Relaxed point defects in N6Mg8Zn (C2/m)

Each is one defect in a periodic cell, named by the atoms that it adds and removes. Nearby atoms may have rearranged, and its site needn't be the most stable one. Unless it was free, the lattice is the bulk crystal's, which may come from another functional.

Zn in place of one N atom (Mg40N29Zn6, charge -2, atomic moments summing to 0.5 μB), loosely relaxed in r2SCAN:
75
Lattice="-5.1077 1.6318 -7.9581 1.5395 -6.5274 -7.92 -6.6473 -8.1592 -0.038" pbc="T T T"
Mg -5.862 -8.009 -15.58
Zn -4.26 -4.915 -14.89
Mg -8.848 -13.101 -13.657
Mg -8.951 -9.682 -13.687
Mg -4.445 -6.685 -13.19
Mg -4.423 -3.17 -13.182
Mg -6.882 -11.393 -12.903
Mg -6.94 -8.134 -12.82
N -9.086 -8.219 -12.083
N -9.183 -11.429 -12.035
N -2.517 -6.56 -12.016
N -6.152 -9.811 -11.783
N -6.035 -6.559 -11.815
Mg -8.323 -9.829 -10.978
Mg -1.721 -4.932 -11.004
Mg -8.781 -6.503 -10.88
Mg -10.713 -8.329 -10.695
Mg -4.217 -9.77 -10.579
Mg -4.157 -6.524 -10.58
Mg -4.178 -3.313 -10.576
Mg -6.394 -5.015 -10.265
Mg -6.4 -8.028 -10.176
Mg -6.376 -11.459 -10.142
N -4.512 -8.162 -9.387
N -4.545 -4.902 -9.376
N -4.427 -11.387 -9.326
N -4.361 -1.685 -9.332
N -1.005 -8.219 -9.151
N -1.073 -4.743 -9.153
N -7.559 -6.518 -9.133
N -7.425 -3.234 -9.054
N -7.398 -9.787 -9.023
Mg -2.707 -11.342 -8.155
Mg -2.907 -8.279 -8.215
Mg -9.665 -6.523 -8.239
Mg -2.939 -4.719 -8.208
Mg -2.675 -1.688 -8.122
Zn -5.385 -9.694 -8.018
Mg -1.156 -6.473 -8.05
Zn -5.415 -3.357 -8.016
Zn -4.964 -6.51 -7.88
Zn -4.974 -12.747 -7.844
Mg -7.47 -4.976 -7.772
Zn -4.923 -0.35 -7.813
Mg -7.393 -11.546 -7.668
Mg -7.452 -8.053 -7.733
N -2.953 -6.507 -6.993
N -9.331 -4.834 -6.851
N -2.668 -9.744 -6.78
N -9.291 -8.221 -6.809
N -2.657 -3.285 -6.741
N -5.793 -8.11 -6.526
N -5.843 -4.922 -6.525
N -5.748 -1.816 -6.509
N -5.803 -11.262 -6.439
Mg -3.834 -8.062 -5.743
Mg -3.869 -4.915 -5.717
Mg -3.838 -1.795 -5.714
Mg -5.996 -9.667 -5.268
Mg -6.07 -6.524 -5.321
Mg -6.074 -3.342 -5.267
Mg -1.529 -6.532 -5.122
Mg -1.618 -3.267 -4.955
Mg -8.405 -8.219 -4.912
N -4.044 -6.445 -4.168
N -4.151 -3.275 -4.067
N -7.686 -6.51 -3.918
N -1.008 -4.875 -3.823
N -0.957 -1.669 -3.822
Mg -3.192 -4.87 -3.087
Mg -3.311 -1.648 -3.066
Mg -5.662 -6.371 -2.76
Mg -7.583 -8.243 -2.159
Mg -1.233 -3.244 -2.174
N -5.537 -8.159 -2.017
